Relaxed structures: Sr4Zn2AlSi5

In Sr4Zn2AlSi5, one Zn atom in 6 was replaced by Ga, Ag or Hg. All runs used one cell of 36 atoms, in which the atoms and the lattice relaxed.

Sr4Zn2AlSi5 (P-6m2), relaxed in r2SCAN:
{"group": "P-6m2", "cell": {"a": 4.214, "c": 18.684}, "sites": [["Al", "1c", "1/3", "2/3", 0], ["Si", "1d", "1/3", "2/3", 0.5], ["Si", "1e", "2/3", "1/3", 0], ["Si", "1f", "2/3", "1/3", 0.5], ["Si", "2h", "1/3", "2/3", 0.2529], ["Sr", "2g", 0, 0, 0.133], ["Sr", "2g", 0, 0, 0.3754], ["Zn", "2i", "2/3", "1/3", 0.2539]]}

Sr4Zn2AlSi5 (P-6m2), relaxed in PBEsol:
{"group": "P-6m2", "cell": {"a": 4.188, "c": 18.319}, "sites": [["Al", "1c", "1/3", "2/3", 0], ["Si", "1d", "1/3", "2/3", 0.5], ["Si", "1e", "2/3", "1/3", 0], ["Si", "1f", "2/3", "1/3", 0.5], ["Si", "2h", "1/3", "2/3", 0.2525], ["Sr", "2g", 0, 0, 0.1318], ["Sr", "2g", 0, 0, 0.3754], ["Zn", "2i", "2/3", "1/3", 0.2536]]}

Sr4Zn2AlSi5 (P-6m2), relaxed in HSE06:
{"group": "P-6m2", "cell": {"a": 4.228, "c": 18.661}, "sites": [["Al", "1c", "1/3", "2/3", 0], ["Si", "1d", "1/3", "2/3", 0.5], ["Si", "1e", "2/3", "1/3", 0], ["Si", "1f", "2/3", "1/3", 0.5], ["Si", "2h", "1/3", "2/3", 0.2529], ["Sr", "2g", 0, 0, 0.1331], ["Sr", "2g", 0, 0, 0.3756], ["Zn", "2i", "2/3", "1/3", 0.2542]]}

Ga substituting for Zn in Sr4Zn2AlSi5 (P-6m2), 1 in 6, relaxed in r2SCAN (doubtful: the cells may differ in a second way, such as a distortion that only some of them made, so their differences needn't come from the stated change):
{"group": "P31m", "cell": {"a": 7.288, "c": 18.718}, "sites": [["Al", "3c", 0, 0.3335, 0.0002], ["Ga", "1a", 0, 0, 0.2525], ["Si", "1a", 0, 0, 0.5083], ["Si", "1a", 0, 0, 0.9992], ["Si", "2b", "1/3", "2/3", 0.5085], ["Si", "2b", "1/3", "2/3", 0.9986], ["Si", "3c", 0, 0.3334, 0.7479], ["Si", "3c", 0, 0.3341, 0.4935], ["Si", "3c", 0, 0.3344, 0.252], ["Sr", "3c", 0, 0.6667, 0.867], ["Sr", "3c", 0, 0.6668, 0.626], ["Sr", "3c", 0, 0.6676, 0.13], ["Sr", "3c", 0, 0.6679, 0.3769], ["Zn", "1a", 0, 0, 0.7465], ["Zn", "2b", "1/3", "2/3", 0.2527], ["Zn", "2b", "1/3", "2/3", 0.7466]]}

Ga substituting for Zn in Sr4Zn2AlSi5 (P-6m2), 1 in 6, relaxed in PBEsol (doubtful: the cells may differ in a second way, such as a distortion that only some of them made, so their differences needn't come from the stated change):
{"group": "P31m", "cell": {"a": 7.247, "c": 18.334}, "sites": [["Al", "3c", 0, 0.3334, 0.0003], ["Ga", "1a", 0, 0, 0.2523], ["Si", "1a", 0, 0, 0.5072], ["Si", "1a", 0, 0, 0.9998], ["Si", "2b", "1/3", "2/3", 0.5073], ["Si", "2b", "1/3", "2/3", 0.999], ["Si", "3c", 0, 0.3334, 0.748], ["Si", "3c", 0, 0.3339, 0.4941], ["Si", "3c", 0, 0.3349, 0.252], ["Sr", "3c", 0, 0.6668, 0.8681], ["Sr", "3c", 0, 0.6668, 0.6255], ["Sr", "3c", 0, 0.6672, 0.1297], ["Sr", "3c", 0, 0.6675, 0.3767], ["Zn", "1a", 0, 0, 0.7465], ["Zn", "2b", "1/3", "2/3", 0.2527], ["Zn", "2b", "1/3", "2/3", 0.7466]]}

Ga substituting for Zn in Sr4Zn2AlSi5 (P-6m2), 1 in 6, relaxed in HSE06 (doubtful: the cells may differ in a second way, such as a distortion that only some of them made, so their differences needn't come from the stated change):
{"group": "P31m", "cell": {"a": 7.279, "c": 18.893}, "sites": [["Al", "3c", 0, 0.6666, 0.9993], ["Ga", "1a", 0, 0, 0.7498], ["Si", "1a", 0, 0, 0.0019], ["Si", "1a", 0, 0, 0.4823], ["Si", "2b", "1/3", "2/3", 0.0022], ["Si", "2b", "1/3", "2/3", 0.4814], ["Si", "3c", 0, 0.6659, 0.5146], ["Si", "3c", 0, 0.6667, 0.2502], ["Si", "3c", 0, 0.667, 0.7498], ["Sr", "3c", 0, 0.3318, 0.624], ["Sr", "3c", 0, 0.3325, 0.8711], ["Sr", "3c", 0, 0.3334, 0.3723], ["Sr", "3c", 0, 0.3334, 0.1329], ["Zn", "1a", 0, 0, 0.2527], ["Zn", "2b", "1/3", "2/3", 0.2528], ["Zn", "2b", "1/3", "2/3", 0.749]]}

Ag substituting for Zn in Sr4Zn2AlSi5 (P-6m2), 1 in 6, relaxed in r2SCAN (doubtful: the cells may differ in a second way, such as a distortion that only some of them made, so their differences needn't come from the stated change):
{"group": "P31m", "cell": {"a": 7.302, "c": 18.784}, "sites": [["Ag", "1a", 0, 0, 0.7467], ["Al", "3c", 0, 0.6666, 0.0006], ["Si", "1a", 0, 0, 0.0016], ["Si", "1a", 0, 0, 0.4882], ["Si", "2b", "1/3", "2/3", 0.0013], ["Si", "2b", "1/3", "2/3", 0.4883], ["Si", "3c", 0, 0.6583, 0.7484], ["Si", "3c", 0, 0.6667, 0.5097], ["Si", "3c", 0, 0.6667, 0.252], ["Sr", "3c", 0, 0.3316, 0.8672], ["Sr", "3c", 0, 0.3322, 0.6266], ["Sr", "3c", 0, 0.3334, 0.1326], ["Sr", "3c", 0, 0.3334, 0.373], ["Zn", "1a", 0, 0, 0.253], ["Zn", "2b", "1/3", "2/3", 0.253], ["Zn", "2b", "1/3", "2/3", 0.7473]]}

Ag substituting for Zn in Sr4Zn2AlSi5 (P-6m2), 1 in 6, relaxed in PBEsol (doubtful: the cells may differ in a second way, such as a distortion that only some of them made, so their differences needn't come from the stated change):
{"group": "P31m", "cell": {"a": 7.262, "c": 18.395}, "sites": [["Ag", "1a", 0, 0, 0.7465], ["Al", "3c", 0, 0.6666, 0.0008], ["Si", "1a", 0, 0, 0.0018], ["Si", "1a", 0, 0, 0.4892], ["Si", "2b", "1/3", "2/3", 0.0012], ["Si", "2b", "1/3", "2/3", 0.4901], ["Si", "3c", 0, 0.6593, 0.7483], ["Si", "3c", 0, 0.6667, 0.252], ["Si", "3c", 0, 0.667, 0.5082], ["Sr", "3c", 0, 0.332, 0.8682], ["Sr", "3c", 0, 0.3327, 0.6257], ["Sr", "3c", 0, 0.3333, 0.1319], ["Sr", "3c", 0, 0.3338, 0.3737], ["Zn", "1a", 0, 0, 0.2533], ["Zn", "2b", "1/3", "2/3", 0.2531], ["Zn", "2b", "1/3", "2/3", 0.7471]]}

Ag substituting for Zn in Sr4Zn2AlSi5 (P-6m2), 1 in 6, relaxed in HSE06 (doubtful: the cells may differ in a second way, such as a distortion that only some of them made, so their differences needn't come from the stated change):
{"group": "P31m", "cell": {"a": 7.32, "c": 18.782}, "sites": [["Ag", "1a", 0, 0, 0.2532], ["Al", "3c", 0, 0.3334, 0.9995], ["Si", "1a", 0, 0, 0.5137], ["Si", "1a", 0, 0, 0.9981], ["Si", "2b", "1/3", "2/3", 0.5133], ["Si", "2b", "1/3", "2/3", 0.9986], ["Si", "3c", 0, 0.3333, 0.7482], ["Si", "3c", 0, 0.3333, 0.4888], ["Si", "3c", 0, 0.3409, 0.2514], ["Sr", "3c", 0, 0.6665, 0.6272], ["Sr", "3c", 0, 0.6666, 0.8675], ["Sr", "3c", 0, 0.6679, 0.3728], ["Sr", "3c", 0, 0.6686, 0.133], ["Zn", "1a", 0, 0, 0.7469], ["Zn", "2b", "1/3", "2/3", 0.2525], ["Zn", "2b", "1/3", "2/3", 0.747]]}

Hg substituting for Zn in Sr4Zn2AlSi5 (P-6m2), 1 in 6, relaxed in r2SCAN (doubtful: the cells may differ in a second way, such as a distortion that only some of them made, so their differences needn't come from the stated change):
{"group": "P31m", "cell": {"a": 7.323, "c": 18.74}, "sites": [["Al", "3c", 0, 0.3334, 0.0001], ["Hg", "1a", 0, 0, 0.2533], ["Si", "1a", 0, 0, 0.5092], ["Si", "1a", 0, 0, 0.9985], ["Si", "2b", "1/3", "2/3", 0.5098], ["Si", "2b", "1/3", "2/3", 0.998], ["Si", "3c", 0, 0.3333, 0.7477], ["Si", "3c", 0, 0.3334, 0.4929], ["Si", "3c", 0, 0.347, 0.2521], ["Sr", "3c", 0, 0.6658, 0.3763], ["Sr", "3c", 0, 0.6661, 0.1305], ["Sr", "3c", 0, 0.6667, 0.8669], ["Sr", "3c", 0, 0.6668, 0.6263], ["Zn", "1a", 0, 0, 0.7465], ["Zn", "2b", "1/3", "2/3", 0.2529], ["Zn", "2b", "1/3", "2/3", 0.7465]]}

Hg substituting for Zn in Sr4Zn2AlSi5 (P-6m2), 1 in 6, relaxed in PBEsol (doubtful: the cells may differ in a second way, such as a distortion that only some of them made, so their differences needn't come from the stated change):
{"group": "P31m", "cell": {"a": 7.279, "c": 18.372}, "sites": [["Al", "3c", 0, 0.6666, 0.0005], ["Hg", "1a", 0, 0, 0.7469], ["Si", "1a", 0, 0, 0.0012], ["Si", "1a", 0, 0, 0.4917], ["Si", "2b", "1/3", "2/3", 0.0018], ["Si", "2b", "1/3", "2/3", 0.4911], ["Si", "3c", 0, 0.6534, 0.7481], ["Si", "3c", 0, 0.6667, 0.2521], ["Si", "3c", 0, 0.6667, 0.5058], ["Sr", "3c", 0, 0.3332, 0.3739], ["Sr", "3c", 0, 0.3333, 0.1324], ["Sr", "3c", 0, 0.3341, 0.8708], ["Sr", "3c", 0, 0.3346, 0.6229], ["Zn", "1a", 0, 0, 0.2535], ["Zn", "2b", "1/3", "2/3", 0.2535], ["Zn", "2b", "1/3", "2/3", 0.7472]]}

Hg substituting for Zn in Sr4Zn2AlSi5 (P-6m2), 1 in 6, relaxed in HSE06 (doubtful: the cells may differ in a second way, such as a distortion that only some of them made, so their differences needn't come from the stated change):
{"group": "P31m", "cell": {"a": 7.326, "c": 18.818}, "sites": [["Al", "3c", 0, 0.6667, 0.9991], ["Hg", "1a", 0, 0, 0.7475], ["Si", "1a", 0, 0, 0.0027], ["Si", "1a", 0, 0, 0.484], ["Si", "2b", "1/3", "2/3", 0.0031], ["Si", "2b", "1/3", "2/3", 0.484], ["Si", "3c", 0, 0.6545, 0.7487], ["Si", "3c", 0, 0.6667, 0.2515], ["Si", "3c", 0, 0.6668, 0.5128], ["Sr", "3c", 0, 0.3333, 0.1328], ["Sr", "3c", 0, 0.3334, 0.3723], ["Sr", "3c", 0, 0.3342, 0.8695], ["Sr", "3c", 0, 0.3347, 0.6253], ["Zn", "1a", 0, 0, 0.2532], ["Zn", "2b", "1/3", "2/3", 0.253], ["Zn", "2b", "1/3", "2/3", 0.7481]]}
